Crystal record: ZrCrMo5P4 (Amm2)

This crystal was modelled from ZrCr6P4 (P-6m2; itself a constructed crystal) by replacing 83.3% of the Cr by Mo in an ordered pattern.

Method
The geometry is from PBEsol (GPAW, 550 eV cutoff) under symmetry constraints. Values from the machine-learned potential SevenNet-l3i5 and r2SCAN (VASP) follow a separate relaxation.

Computing times, on virtual CPUs of a shared Intel Xeon server
Method | k-points | One run
PBEsol (GPAW) | 5×5×9 | 3.1 min on 8 CPUs
r2SCAN (VASP) | 5×5×9 | not given
v2-sregTM (VASP) | 5×5×9 | not given
SevenNet-l3i5 | n/a | under 1 s on 1 CPU
PBEsol+DMFT (w2dynamics) | 10×6×6 | not given
One run is the wall time to compute the 11-atom cell from scratch, at fixed geometry with those k-points, plus any analysis of its bands, orbitals and charges, which differs between methods. DMFT's k-points and times are for primitive cells, which can have fewer atoms, and one run covers its bands and all the iterations of its loop.

The formation energy's elemental references include orthorhombic P. The density of states is a broadened average over interpolated bands, and can be 20% or more from the value at the Fermi level itself. The spins were started parallel, and another order may lie lower.

Structure
data_ZrCrMo5P4
_symmetry_space_group_name_H-M 'Amm2'
_symmetry_Int_Tables_number 38
_cell_length_a 3.259
_cell_length_b 7.398
_cell_length_c 13.077
_cell_angle_alpha 90
_cell_angle_beta 90
_cell_angle_gamma 90
loop_
_atom_site_label
_atom_site_fract_x
_atom_site_fract_y
_atom_site_fract_z
P1 0 0 0.3365
P2 0.5 0.2784 0.0858
P3 0.5 0 0.823
Mo1 0 0.3106 0.224
Cr1 0 0 0.5381
Mo2 0.5 0.2044 0.4021
Mo3 0.5 0 0.1998
Zr1 0 0 0.0121

Properties
Property | PBEsol | SevenNet-l3i5 | r2SCAN
Formation energy (eV/atom) | −0.657 | −0.680 | n/a
Spin moment per atom (μB) | 0.16 | n/a | 0.24
Volume per atom (Å³) | 14.33 | 14.80 | n/a
Bulk modulus (GPa) | n/a | 214 | n/a
Density of states within 0.4 eV of E_F (states/eV per atom) | 0.69 | n/a | 0.54

It has no band gap in PBEsol, and the states at the Fermi level are mainly Mo d and Cr d. Dynamical mean-field theory (PBEsol+DMFT in w2dynamics; U = 4.5 eV and J = 0.7 eV on Cr d; U = 3.2 eV and J = 0.53 eV on Mo d; a static U of 2 eV on P p) describes the paramagnet at 600 K. Such results depend on U and J, and some true Mott insulators stay metals. The paramagnet is a bad metal, in which d electrons of Cr scatter too strongly to form quasiparticles, so it has no mass enhancement. It has unscreened d moments of up to 1.7 μB.

Stability
At 0 K, SevenNet-l3i5 finds it unstable, with imaginary vibration in a supercell of 44 atoms (down to 27i cm⁻¹). Its PBEsol energy of mixing from ZrCr6P4 and ZrMo6P4 in the P-6m2 structure is +16 meV/atom.